Relaxed structures: P-3m1 PtSe2(0001) on Pm-3m NiAl(110)

12 cells of PtSe2(0001) on 12 of NiAl(110), with [5-4-10] along [1-13]; the film is strained by −0.2% and −4.0% in the plane and +3.6% along its normal. The learned potential PET-MAD placed the film on the substrate, for up to three pairs of terminations. DFT then relaxed up to 6 Å on each side of the interface, with the rest of the substrate held and the rest of the film rigid, and the same atoms of each slab alone.

The interface (72 Al, 72 Ni, 36 Pt and 72 Se atoms), relaxed in r2SCAN+rVV10:
252
Lattice="8.5717 4.0408 0 -8.5717 12.1223 0 0 0 40.32" pbc="T T F"
Al -1.429 4.044 7.14
Al 1.428 4.044 7.14
Al 4.285 4.044 7.14
Al 7.143 4.044 7.14
Al -4.286 8.085 7.14
Al -1.429 8.085 7.14
Al 1.428 8.085 7.14
Al 4.285 8.085 7.14
Al -7.144 12.126 7.14
Al -4.286 12.126 7.14
Al -1.429 12.126 7.14
Al 1.428 12.126 7.14
Ni 0 2.023 7.278
Ni 2.857 2.023 7.278
Ni -2.857 6.063 7.278
Ni 0 6.063 7.278
Ni 2.857 6.063 7.278
Ni 5.715 6.063 7.278
Ni -5.715 10.104 7.278
Ni -2.857 10.104 7.278
Ni 0 10.104 7.278
Ni 2.857 10.104 7.278
Ni -2.857 14.145 7.278
Ni 0 14.145 7.278
Al -1.43 2.02 9.2
Al 1.428 2.02 9.2
Al 4.285 2.02 9.2
Al -4.287 6.061 9.2
Al -1.429 6.061 9.2
Al 1.428 6.061 9.2
Al 4.285 6.061 9.2
Al -7.144 10.102 9.2
Al -4.287 10.102 9.2
Al -1.429 10.102 9.2
Al 1.428 10.102 9.2
Al -1.429 14.143 9.2
Ni -0.001 4.04 9.255
Ni 2.856 4.04 9.255
Ni 5.714 4.04 9.255
Ni 8.571 4.04 9.255
Ni -5.715 8.081 9.255
Ni -2.858 8.081 9.255
Ni -0.001 8.081 9.255
Ni 2.856 8.081 9.255
Ni 5.714 8.081 9.255
Ni -5.715 12.122 9.255
Ni -2.858 12.122 9.255
Ni -0.001 12.122 9.255
Ni 0 2.02 11.223
Ni 2.857 2.02 11.223
Al -1.429 4.041 11.232
Al 1.428 4.041 11.232
Al 4.285 4.041 11.232
Al 7.143 4.041 11.232
Ni -2.857 6.061 11.223
Ni 0 6.061 11.223
Ni 2.857 6.061 11.223
Ni 5.715 6.061 11.223
Al -4.286 8.082 11.232
Al -1.429 8.082 11.232
Al 1.428 8.082 11.232
Al 4.285 8.082 11.232
Ni -5.714 10.102 11.223
Ni -2.857 10.102 11.223
Ni 0 10.102 11.223
Ni 2.857 10.102 11.223
Al -7.144 12.122 11.232
Al -4.286 12.122 11.232
Al -1.429 12.122 11.232
Al 1.428 12.122 11.232
Ni -2.857 14.143 11.223
Ni 0 14.143 11.223
Ni -2.84 4.029 13.242
Al -4.278 6.062 13.243
Ni -5.708 8.081 13.242
Ni -0.007 8.082 13.248
Ni 2.854 8.076 13.235
Al -1.438 10.107 13.25
Al 1.424 10.106 13.244
Ni -2.881 12.145 13.247
Ni -0.01 12.137 13.236
Al -1.44 14.152 13.25
Al -1.416 2.02 13.261
Al 1.43 2.026 13.275
Al 4.266 2.032 13.264
Ni 0.009 4.04 13.261
Ni 2.843 4.05 13.263
Ni 5.708 4.046 13.26
Al -1.424 6.061 13.257
Al 1.421 6.062 13.26
Al 4.287 6.061 13.254
Ni -2.853 8.08 13.254
Al -7.139 10.105 13.252
Al -4.285 10.105 13.257
Ni -8.561 12.122 13.255
Ni -5.719 12.131 13.26
Al 1.438 8.093 15.248
Al 4.294 8.097 15.221
Ni 2.866 10.125 15.249
Al -1.444 12.123 15.229
Al 1.42 12.129 15.234
Ni 0.011 2.034 15.314
Ni 2.836 2.027 15.329
Al 4.269 4.049 15.288
Al 7.152 4.048 15.267
Al -1.427 4.059 15.286
Al 1.416 4.054 15.329
Ni -2.855 6.088 15.277
Ni -0.001 6.077 15.296
Ni 2.858 6.07 15.276
Ni 5.731 6.072 15.269
Al -4.29 8.097 15.27
Al -1.423 8.087 15.282
Ni -5.711 10.102 15.288
Ni -2.86 10.098 15.293
Ni -0.009 10.103 15.268
Al -7.141 12.125 15.297
Al -4.299 12.12 15.287
Ni -2.893 14.142 15.276
Ni -0.011 14.148 15.255
Ni 5.734 4.041 17.175
Al -4.298 6.145 17.237
Ni 2.917 8.131 17.173
Ni 5.644 8.13 17.192
Al -1.415 10.057 17.247
Al 1.439 10.126 17.216
Ni -2.817 12.116 17.21
Ni -0.042 12.131 17.173
Al -1.447 14.146 17.247
Al 1.392 14.134 17.244
Ni -0.001 16.137 17.24
Al -1.438 2.038 17.317
Ni -0.087 4.087 17.309
Ni 2.867 4.069 17.294
Al -1.439 6.124 17.279
Al 1.443 6.087 17.273
Al 4.308 6.071 17.263
Ni -2.868 8.099 17.311
Ni 0.09 8.114 17.278
Al -4.29 10.076 17.276
Ni -5.699 12.074 17.287
Ni 2.779 12.143 17.26
Al -4.287 14.135 17.331
Al 1.414 2.032 17.375
Se 4.258 8.69 19.377
Se -1.525 11.575 19.352
Se 2.793 5.266 19.533
Se 0.607 8.392 19.547
Se 2.156 11.845 19.52
Se -0.07 14.957 19.5
Se -0.723 4.938 19.587
Se -2.896 8.106 19.631
Se -5.112 11.234 19.556
Se 6.377 5.715 19.73
Se 4.924 2.424 19.757
Se 1.378 2.059 19.89
Pt -4.586 6.835 20.943
Pt 2.546 7.488 20.897
Pt -6.742 9.897 20.933
Pt -3.156 10.235 20.948
Pt 0.404 10.555 20.872
Pt -2.461 3.794 21.015
Pt -1.012 7.171 20.998
Pt -1.71 13.599 20.994
Pt -0.316 0.769 21.14
Pt 4.677 4.485 21.134
Pt 1.134 4.159 21.162
Pt -5.274 13.246 21.152
Se -1.245 9.339 22.248
Se 2.313 9.602 22.218
Se 0.18 12.63 22.248
Se -2.717 5.906 22.31
Se 0.896 6.314 22.342
Se 4.386 6.642 22.343
Se -4.868 8.954 22.282
Se 6.609 3.518 22.438
Se -6.971 11.913 22.411
Se -3.333 12.284 22.35
Se -0.605 2.908 22.47
Se 3.041 3.241 22.503
Se 1.318 1.912 25.063
Se -0.825 4.942 25.063
Se 2.747 5.279 25.063
Se 6.318 5.616 25.063
Se -2.968 7.973 25.063
Se 0.604 8.31 25.063
Se 4.175 8.646 25.063
Se -5.111 11.004 25.063
Se -1.539 11.34 25.063
Se 2.032 11.677 25.063
Se -3.682 14.371 25.063
Se -0.111 14.708 25.063
Pt -0.358 0.653 26.415
Pt -2.501 3.684 26.415
Pt 1.07 4.021 26.415
Pt 4.642 4.358 26.415
Pt -4.644 6.715 26.415
Pt -1.073 7.051 26.415
Pt 2.499 7.388 26.415
Pt -6.787 9.745 26.415
Pt -3.216 10.082 26.415
Pt 0.356 10.419 26.415
Pt -5.359 13.113 26.415
Pt -1.787 13.449 26.415
Se -0.604 2.762 27.766
Se 2.967 3.099 27.766
Se 6.539 3.435 27.766
Se -2.747 5.792 27.766
Se 0.824 6.129 27.766
Se 4.396 6.466 27.766
Se -4.89 8.823 27.766
Se -1.318 9.16 27.766
Se 2.253 9.496 27.766
Se -7.033 11.854 27.766
Se -3.462 12.19 27.766
Se 0.11 12.527 27.766
Se 1.263 1.773 30.53
Se -0.88 4.803 30.53
Se 2.692 5.14 30.53
Se 6.264 5.477 30.53
Se -3.022 7.834 30.53
Se 0.549 8.171 30.53
Se 4.121 8.507 30.53
Se -5.165 10.864 30.53
Se -1.594 11.201 30.53
Se 1.978 11.538 30.53
Se -3.737 14.232 30.53
Se -0.165 14.569 30.53
Pt 1.015 3.876 31.866
Pt 4.587 4.213 31.866
Pt 8.159 4.55 31.866
Pt -1.127 6.907 31.866
Pt 2.444 7.244 31.866
Pt 6.016 7.58 31.866
Pt -3.27 9.938 31.866
Pt 0.301 10.274 31.866
Pt 3.873 10.611 31.866
Pt -5.413 12.968 31.866
Pt -1.842 13.305 31.866
Pt 1.73 13.642 31.866
Se -0.661 2.615 33.222
Se 2.911 2.951 33.222
Se 6.482 3.288 33.222
Se -2.804 5.645 33.222
Se 0.768 5.982 33.222
Se 4.339 6.319 33.222
Se -4.947 8.676 33.222
Se -1.375 9.012 33.222
Se 2.196 9.349 33.222
Se -7.09 11.706 33.222
Se -3.518 12.043 33.222
Se 0.054 12.38 33.222

The strained slab of P-3m1 PtSe2(0001) alone (36 Pt and 72 Se atoms), relaxed in r2SCAN+rVV10:
108
Lattice="8.5717 4.0408 0 -8.5717 12.1223 0 0 0 26.88" pbc="T T F"
Se 1.363 2.068 6.633
Se 4.935 2.405 6.633
Se -0.78 5.099 6.633
Se 2.792 5.436 6.633
Se 6.363 5.772 6.633
Se -2.922 8.13 6.633
Se 0.65 8.466 6.633
Se 4.221 8.804 6.633
Se -5.066 11.16 6.633
Se -1.493 11.497 6.633
Se 2.078 11.834 6.634
Se -0.065 14.864 6.633
Pt -0.312 0.806 7.992
Pt -2.455 3.837 7.991
Pt 1.116 4.173 7.991
Pt 4.688 4.51 7.991
Pt -4.597 6.868 7.991
Pt -1.026 7.204 7.991
Pt 2.546 7.542 7.991
Pt -6.741 9.898 7.991
Pt -3.169 10.235 7.991
Pt 0.402 10.571 7.991
Pt -5.312 13.265 7.991
Pt -1.74 13.602 7.991
Se -0.562 2.91 9.326
Se 3.01 3.247 9.326
Se 6.581 3.583 9.326
Se -2.704 5.941 9.326
Se 0.868 6.277 9.325
Se 4.438 6.614 9.325
Se -4.848 8.971 9.326
Se -1.276 9.308 9.326
Se 2.296 9.645 9.325
Se -6.99 12.002 9.326
Se -3.419 12.338 9.326
Se 0.153 12.675 9.326
Se 1.298 1.932 12.088
Se -0.845 4.962 12.088
Se 2.726 5.299 12.088
Se 6.298 5.636 12.088
Se -2.988 7.993 12.088
Se 0.583 8.33 12.088
Se 4.155 8.666 12.088
Se -5.131 11.023 12.088
Se -1.56 11.36 12.088
Se 2.012 11.697 12.088
Se -3.703 14.391 12.088
Se -0.131 14.727 12.088
Pt -0.379 0.673 13.44
Pt -2.522 3.704 13.44
Pt 1.05 4.041 13.44
Pt 4.622 4.377 13.44
Pt -4.665 6.734 13.44
Pt -1.093 7.071 13.44
Pt 2.479 7.408 13.44
Pt -6.808 9.765 13.44
Pt -3.236 10.102 13.44
Pt 0.336 10.438 13.44
Pt -5.379 13.132 13.44
Pt -1.807 13.469 13.44
Se -0.625 2.782 14.791
Se 2.947 3.118 14.791
Se 6.519 3.455 14.791
Se -2.768 5.812 14.791
Se 0.804 6.149 14.791
Se 4.376 6.486 14.791
Se -4.911 8.843 14.791
Se -1.339 9.18 14.791
Se 2.233 9.516 14.791
Se -7.053 11.873 14.791
Se -3.482 12.21 14.791
Se 0.09 12.547 14.791
Se 1.243 1.792 17.555
Se -0.9 4.823 17.555
Se 2.672 5.16 17.555
Se 6.243 5.497 17.555
Se -3.043 7.854 17.555
Se 0.529 8.19 17.555
Se 4.1 8.527 17.555
Se -5.186 10.884 17.555
Se -1.614 11.221 17.555
Se 1.957 11.558 17.555
Se -3.757 14.252 17.555
Se -0.186 14.588 17.555
Pt 0.995 3.896 18.89
Pt 4.567 4.233 18.89
Pt 8.138 4.57 18.89
Pt -1.148 6.927 18.89
Pt 2.424 7.263 18.89
Pt 5.995 7.6 18.89
Pt -3.291 9.957 18.89
Pt 0.281 10.294 18.89
Pt 3.852 10.631 18.89
Pt -5.434 12.988 18.89
Pt -1.862 13.325 18.89
Pt 1.709 13.661 18.89
Se -0.681 2.634 20.247
Se 2.89 2.971 20.247
Se 6.462 3.308 20.247
Se -2.824 5.665 20.247
Se 0.747 6.002 20.247
Se 4.319 6.338 20.247
Se -4.967 8.695 20.247
Se -1.396 9.032 20.247
Se 2.176 9.369 20.247
Se -7.11 11.726 20.247
Se -3.538 12.063 20.247
Se 0.033 12.399 20.247
